Relaxed structures from a DFT study of CH3N(C)CH2 adsorbed on Co(0001)

They can include metastable forms and reference structures, such as a clean host or a free molecule. Learned potentials proposed many of the starting structures, and made any amorphous part.

A slab (C3Co64H5N, net moment 102.1 μB), relaxed in rev-vdW-DF2 with the first 32 atoms held:
73
Lattice="9.913 0 0 -4.9565 8.5849 0 0 0 22.5" pbc="T T F"
Co 0 1.431 6
Co 2.478 1.431 6
Co 4.957 1.431 6
Co 7.435 1.431 6
Co -1.239 3.577 6
Co 1.239 3.577 6
Co 3.717 3.577 6
Co 6.196 3.577 6
Co -2.478 5.723 6
Co 0 5.723 6
Co 2.478 5.723 6
Co 4.957 5.723 6
Co -3.717 7.87 6
Co -1.239 7.87 6
Co 1.239 7.87 6
Co 3.717 7.87 6
Co 1.239 0.715 8.001
Co 3.717 0.715 8.001
Co 6.196 0.715 8.001
Co 8.674 0.715 8.001
Co 0 2.862 8.001
Co 2.478 2.862 8.001
Co 4.957 2.862 8.001
Co 7.435 2.862 8.001
Co -1.239 5.008 8.001
Co 1.239 5.008 8.001
Co 3.717 5.008 8.001
Co 6.196 5.008 8.001
Co -2.478 7.154 8.001
Co 0 7.154 8.001
Co 2.478 7.154 8.001
Co 4.957 7.154 8.001
Co 0.006 1.428 10.034
Co 4.952 1.423 10.041
Co 7.435 1.428 10.037
Co -1.236 3.574 10.034
Co 1.244 3.578 10.034
Co 3.728 3.58 10.032
Co 6.197 3.571 10.043
Co -2.482 5.708 10.018
Co 0.002 5.723 10.031
Co 2.486 5.724 10.038
Co 4.968 5.73 10.046
Co -3.714 7.867 10.025
Co -1.232 7.888 10.036
Co 1.251 7.869 10.033
Co 3.733 7.864 10.045
Co 2.499 1.421 10.061
Co 6.185 0.709 11.979
Co 8.644 0.727 11.969
Co 1.231 0.783 11.997
Co -0.01 2.884 11.966
Co 2.484 2.9 11.961
Co 4.952 2.856 11.974
Co 7.437 2.859 11.981
Co -1.234 5.005 11.974
Co 1.241 5.018 11.977
Co 3.724 5.019 11.977
Co 6.199 4.98 11.985
Co -2.421 7.103 11.979
Co 0.003 7.153 11.962
Co 2.49 7.156 11.981
Co 3.712 0.718 12.123
Co 4.928 7.139 12.079
C -3.646 7.823 13.155
N 1.621 0.279 13.999
C 3.043 0.681 14.02
H 3.115 1.658 14.519
H -1.307 8.518 14.557
H 9.641 0.349 14.899
C 0.756 0.663 15.121
H 0.79 1.754 15.243
H 1.11 0.174 16.043

A slab (C3Co64H5N, net moment 102.5 μB), relaxed in rev-vdW-DF2 with the first 32 atoms held:
73
Lattice="9.913 0 0 -4.9565 8.5849 0 0 0 22.5" pbc="T T F"
Co 0 1.431 6
Co 2.478 1.431 6
Co 4.957 1.431 6
Co 7.435 1.431 6
Co -1.239 3.577 6
Co 1.239 3.577 6
Co 3.717 3.577 6
Co 6.196 3.577 6
Co -2.478 5.723 6
Co 0 5.723 6
Co 2.478 5.723 6
Co 4.957 5.723 6
Co -3.717 7.87 6
Co -1.239 7.87 6
Co 1.239 7.87 6
Co 3.717 7.87 6
Co 1.239 0.715 8.001
Co 3.717 0.715 8.001
Co 6.196 0.715 8.001
Co 8.674 0.715 8.001
Co 0 2.862 8.001
Co 2.478 2.862 8.001
Co 4.957 2.862 8.001
Co 7.435 2.862 8.001
Co -1.239 5.008 8.001
Co 1.239 5.008 8.001
Co 3.717 5.008 8.001
Co 6.196 5.008 8.001
Co -2.478 7.154 8.001
Co 0 7.154 8.001
Co 2.478 7.154 8.001
Co 4.957 7.154 8.001
Co 0.003 1.43 10.024
Co 4.956 1.426 10.045
Co 7.434 1.427 10.034
Co -1.236 3.577 10.031
Co 1.254 3.574 10.043
Co 3.718 3.575 10.046
Co 6.198 3.573 10.037
Co -2.481 5.715 10.023
Co 0.004 5.722 10.032
Co 2.487 5.723 10.037
Co 4.967 5.726 10.043
Co -3.713 7.864 10.029
Co -1.234 7.873 10.045
Co 1.25 7.866 10.032
Co 3.735 7.86 10.043
Co 2.49 1.432 10.052
Co 3.738 0.726 12.05
Co 6.198 0.707 11.973
Co 8.648 0.727 11.954
Co 1.214 0.782 11.994
Co -0.021 2.892 11.954
Co 2.499 2.872 12.029
Co 4.978 2.872 11.971
Co 7.442 2.861 11.977
Co -1.233 5.014 11.974
Co 1.248 5.006 11.975
Co 3.721 5.011 11.976
Co 6.201 4.984 11.983
Co -2.425 7.106 12.01
Co 0.008 7.149 11.966
Co 2.491 7.154 11.979
Co 4.931 7.133 12.079
C -3.658 7.833 13.178
C 2.631 1.183 13.749
N 1.441 0.363 13.985
H 3.564 0.652 14.081
H 2.546 2.132 14.302
H 9.506 0.126 14.928
H 0.291 1.774 15.04
C 0.518 0.698 15.072
H 0.978 0.442 16.04

A slab (C3Co64H5N, net moment 102.2 μB), relaxed in rev-vdW-DF2 with the first 32 atoms held:
73
Lattice="9.913 0 0 -4.9565 8.5849 0 0 0 22.5" pbc="T T F"
Co 0 1.431 6
Co 2.478 1.431 6
Co 4.957 1.431 6
Co 7.435 1.431 6
Co -1.239 3.577 6
Co 1.239 3.577 6
Co 3.717 3.577 6
Co 6.196 3.577 6
Co -2.478 5.723 6
Co 0 5.723 6
Co 2.478 5.723 6
Co 4.957 5.723 6
Co -3.717 7.87 6
Co -1.239 7.87 6
Co 1.239 7.87 6
Co 3.717 7.87 6
Co 1.239 0.715 8.001
Co 3.717 0.715 8.001
Co 6.196 0.715 8.001
Co 8.674 0.715 8.001
Co 0 2.862 8.001
Co 2.478 2.862 8.001
Co 4.957 2.862 8.001
Co 7.435 2.862 8.001
Co -1.239 5.008 8.001
Co 1.239 5.008 8.001
Co 3.717 5.008 8.001
Co 6.196 5.008 8.001
Co -2.478 7.154 8.001
Co 0 7.154 8.001
Co 2.478 7.154 8.001
Co 4.957 7.154 8.001
Co 0.01 1.432 10.031
Co 2.484 1.421 10.035
Co 4.962 1.425 10.037
Co 7.44 1.421 10.032
Co -1.23 3.562 10.042
Co 3.725 3.572 10.029
Co 6.203 3.575 10.032
Co -2.483 5.733 9.993
Co 2.483 5.72 10.026
Co 4.962 5.722 10.036
Co -3.71 7.874 10.042
Co -1.222 7.856 10.04
Co 1.228 7.854 10.048
Co 3.728 7.871 10.035
Co 1.24 3.572 10.059
Co 0.001 5.736 10.058
Co 1.248 0.723 11.985
Co 3.728 0.698 11.975
Co 6.198 0.708 11.971
Co 8.688 0.727 11.978
Co 2.509 2.836 11.973
Co 7.418 2.84 11.982
Co 4.962 2.857 11.973
Co -1.289 4.98 11.984
Co 1.309 5.026 12.01
Co 3.749 5.002 11.965
Co 6.205 5.002 11.97
Co -2.466 7.14 11.96
Co 2.514 7.177 11.955
Co 4.974 7.154 11.981
Co 0.004 2.85 12.101
Co 0.024 7.154 12.127
C -0.076 4.335 13.208
N 0.674 5.138 14.029
C 0.306 6.568 14.03
H -0.659 6.715 14.543
H 1.102 7.13 14.54
H 1.718 3.558 14.928
C 1.464 4.603 15.145
H 2.385 5.193 15.246
H 0.878 4.666 16.076

A slab (C3Co64H5N, net moment 102.2 μB), relaxed in rev-vdW-DF2 with the first 32 atoms held:
73
Lattice="9.913 0 0 -4.9565 8.5849 0 0 0 22.5" pbc="T T F"
Co 0 1.431 6
Co 2.478 1.431 6
Co 4.957 1.431 6
Co 7.435 1.431 6
Co -1.239 3.577 6
Co 1.239 3.577 6
Co 3.717 3.577 6
Co 6.196 3.577 6
Co -2.478 5.723 6
Co 0 5.723 6
Co 2.478 5.723 6
Co 4.957 5.723 6
Co -3.717 7.87 6
Co -1.239 7.87 6
Co 1.239 7.87 6
Co 3.717 7.87 6
Co 1.239 0.715 8.001
Co 3.717 0.715 8.001
Co 6.196 0.715 8.001
Co 8.674 0.715 8.001
Co 0 2.862 8.001
Co 2.478 2.862 8.001
Co 4.957 2.862 8.001
Co 7.435 2.862 8.001
Co -1.239 5.008 8.001
Co 1.239 5.008 8.001
Co 3.717 5.008 8.001
Co 6.196 5.008 8.001
Co -2.478 7.154 8.001
Co 0 7.154 8.001
Co 2.478 7.154 8.001
Co 4.957 7.154 8.001
Co -0.004 1.426 10.03
Co 2.491 1.425 10.047
Co 4.96 1.428 10.031
Co -1.24 3.576 10.031
Co 1.244 3.574 10.02
Co 3.73 3.578 10.03
Co 6.197 3.57 10.039
Co -2.477 5.714 9.999
Co 0.004 5.721 10.03
Co 2.486 5.721 10.03
Co 4.969 5.727 10.038
Co -1.23 7.873 10.044
Co 1.247 7.872 10.03
Co 7.445 1.424 10.056
Co -3.712 7.859 10.051
Co 3.73 7.868 10.054
Co -0.015 2.905 11.949
Co 6.194 0.712 11.981
Co 8.664 0.705 12.034
Co 1.205 0.788 11.996
Co 2.491 2.896 11.955
Co 4.951 2.853 11.979
Co 7.432 2.865 11.98
Co -1.242 5.018 11.968
Co 1.243 5.005 11.968
Co 3.724 5.013 11.966
Co 6.205 5.016 11.962
Co -2.44 7.121 12.015
Co 0.023 7.144 11.978
Co 2.457 7.139 11.963
Co 4.931 7.158 12.046
Co 3.74 0.707 12.097
C -2.478 8.506 13.223
C 5.072 8.356 13.738
N 1.421 0.384 13.983
H 5.08 7.269 14.036
H 9.253 0.294 14.318
H 2.536 1.881 14.922
H 0.758 2.101 15.002
C 1.576 1.368 15.059
H 1.554 0.855 16.033

A slab (C3Co64H5N, net moment 102.3 μB), relaxed in rev-vdW-DF2 with the first 32 atoms held:
73
Lattice="9.913 0 0 -4.9565 8.5849 0 0 0 22.5" pbc="T T F"
Co 0 1.431 6
Co 2.478 1.431 6
Co 4.957 1.431 6
Co 7.435 1.431 6
Co -1.239 3.577 6
Co 1.239 3.577 6
Co 3.717 3.577 6
Co 6.196 3.577 6
Co -2.478 5.723 6
Co 0 5.723 6
Co 2.478 5.723 6
Co 4.957 5.723 6
Co -3.717 7.87 6
Co -1.239 7.87 6
Co 1.239 7.87 6
Co 3.717 7.87 6
Co 1.239 0.715 8.001
Co 3.717 0.715 8.001
Co 6.196 0.715 8.001
Co 8.674 0.715 8.001
Co 0 2.862 8.001
Co 2.478 2.862 8.001
Co 4.957 2.862 8.001
Co 7.435 2.862 8.001
Co -1.239 5.008 8.001
Co 1.239 5.008 8.001
Co 3.717 5.008 8.001
Co 6.196 5.008 8.001
Co -2.478 7.154 8.001
Co 0 7.154 8.001
Co 2.478 7.154 8.001
Co 4.957 7.154 8.001
Co 0 1.434 10.033
Co 2.485 1.432 10.034
Co 4.965 1.428 10.032
Co 7.444 1.425 10.044
Co -1.237 3.583 10.049
Co 1.244 3.577 10.039
Co 3.727 3.578 10.031
Co 6.212 3.563 10.017
Co -2.47 5.72 10.028
Co -0.004 5.717 10.045
Co 2.48 5.723 10.032
Co 4.963 5.742 10.038
Co -1.233 7.866 10.032
Co 1.25 7.869 10.036
Co 3.734 7.86 10.042
Co -3.728 7.86 10.061
Co 3.735 0.739 11.962
Co 6.2 0.714 11.982
Co 8.683 0.712 11.976
Co 1.237 0.753 11.963
Co 7.438 2.835 11.985
Co 0.001 2.873 11.979
Co 2.484 2.871 11.979
Co 4.959 2.86 11.971
Co 1.235 5.009 11.98
Co 3.723 5.009 11.963
Co 6.149 4.955 11.983
Co 2.495 7.149 11.978
Co -2.46 7.223 11.996
Co 0.037 7.164 11.97
Co -1.202 4.995 12.084
Co 4.966 7.159 12.124
C -2.545 5.684 13.158
N -2.86 6.721 14.005
C 5.632 7.123 14.024
H -4.355 8.098 14.527
H 5.025 6.372 14.557
H -0.968 6.785 14.905
C -1.994 7.107 15.125
H -2.022 8.199 15.241
H -2.351 6.626 16.05
